Relaxed surfaces of Sb4BiTe7 (P-3m1)

Miller indices refer to the conventional cell with roughly a = 4.4 Å, c = 23.2 Å. A slab's termination, or an adsorbate's site, needn't be the most stable one. Unless it was free, the lattice is the bulk crystal's, which may come from another functional.

A (0001) slab (1 Bi, 4 Sb and 7 Te atoms), relaxed in r2SCAN+rVV10 with the first 6 atoms held:
12
Lattice="4.4169 0 0 -2.2085 3.8252 0 0 0 35.0556" pbc="T T F"
Bi 0 0 12.636
Te 2.208 1.275 14.48
Sb 0 2.55 16.475
Te 0 0 18.042
Te 2.208 1.275 20.749
Sb 0 2.55 22.389
Te 0 0 7.243
Sb 2.208 1.275 8.784
Te 0 2.55 10.777
Te 0 0 24.283
Sb 2.208 1.275 26.22
Te 0 2.55 27.83
